Relaxed structures: Fm-3m PbS(100) on R-3m KHoS2(10-14)

2 cells of PbS(100) on 1 of KHoS2(10-14), with [011] along [1-210]; the film is strained by +2.5% and −4.9% in the plane and +0.5% along its normal. The learned potential PET-MAD placed the film on the substrate, for up to three pairs of terminations. DFT then relaxed up to 6 Å on each side of the interface, with the rest of the substrate held and the rest of the film rigid, and the same atoms of each slab alone.

The interface (7 Ho, 7 K, 16 Pb and 30 S atoms), relaxed in r2SCAN+rVV10:
60
Lattice="3.9996 0 0 0 8.6145 0 0 0 56" pbc="T T F"
K 0.006 6.004 7.188
S 2.002 8.479 7.184
S 2.002 3.525 7.538
Ho 0 1.606 7.572
S 0.001 1.724 10.219
Ho 1.999 3.644 10.288
K 2.002 7.886 10.291
S 0 5.494 10.467
S 2 3.63 13.068
K 0 1.187 13.252
Ho 0 5.494 13.252
S 2 7.358 13.435
S 0 5.487 15.992
K 2 3.044 16.175
Ho 2 7.351 16.175
S 0 0.601 16.359
S 2 7.344 18.916
Ho 0 0.593 19.099
K 0 4.901 19.099
S 2 2.458 19.283
S 3.998 0.595 21.839
Ho 1.998 2.462 22.035
K 1.998 6.762 22.003
S 3.997 4.312 22.216
S 1.996 2.476 24.81
K 3.995 0.037 24.924
Ho 3.995 4.362 24.977
S 1.995 6.205 25.053
S 3.994 4.253 27.739
Pb 1.993 2.099 27.938
Pb 1.994 6.444 27.892
S 3.994 8.583 27.996
S 1.991 2.158 30.854
Pb 3.991 4.307 30.926
Pb 3.991 8.585 30.891
S 1.991 6.436 30.953
Pb 1.99 2.143 33.871
S 3.99 4.296 33.871
Pb 1.99 6.45 33.871
S 3.99 8.603 33.871
S 1.99 2.143 36.858
Pb 3.99 4.296 36.858
S 1.99 6.45 36.858
Pb 3.99 8.603 36.858
Pb 1.99 2.143 39.846
S 3.99 4.296 39.846
Pb 1.99 6.45 39.846
S 3.99 8.603 39.846
S 1.99 2.143 42.834
Pb 3.99 4.296 42.834
S 1.99 6.45 42.834
Pb 3.99 8.603 42.834
Pb 1.994 2.143 45.938
Pb 1.994 6.45 45.938
S 3.995 4.295 45.989
S 3.995 8.602 45.989
S 1.989 2.144 48.721
S 1.989 6.452 48.721
Pb 3.99 4.292 48.782
Pb 3.99 8.6 48.782

The strained slab of Fm-3m PbS(100) alone (16 Pb and 16 S atoms), relaxed in r2SCAN+rVV10:
32
Lattice="3.9996 0 0 0 8.6145 0 0 0 34.56" pbc="T T F"
Pb 1.987 2.137 6.849
Pb 1.987 6.444 6.849
S 3.986 4.303 6.91
S 3.986 8.611 6.91
S 1.992 2.144 9.641
S 1.992 6.451 9.641
Pb 3.991 4.298 9.692
Pb 3.991 8.606 9.692
Pb 1.987 2.144 12.799
S 3.987 4.298 12.799
Pb 1.987 6.452 12.799
S 3.987 8.605 12.799
S 1.987 2.144 15.787
Pb 3.987 4.298 15.787
S 1.987 6.452 15.787
Pb 3.987 8.605 15.787
Pb 1.987 2.144 18.774
S 3.987 4.298 18.774
Pb 1.987 6.452 18.774
S 3.987 8.605 18.774
S 1.987 2.144 21.762
Pb 3.987 4.298 21.762
S 1.987 6.452 21.762
Pb 3.987 8.605 21.762
Pb 1.991 2.144 24.866
S 3.992 4.297 24.918
Pb 1.991 6.452 24.866
S 3.992 8.604 24.918
S 1.985 2.146 27.649
S 1.985 6.453 27.649
Pb 3.986 4.294 27.711
Pb 3.986 8.601 27.711
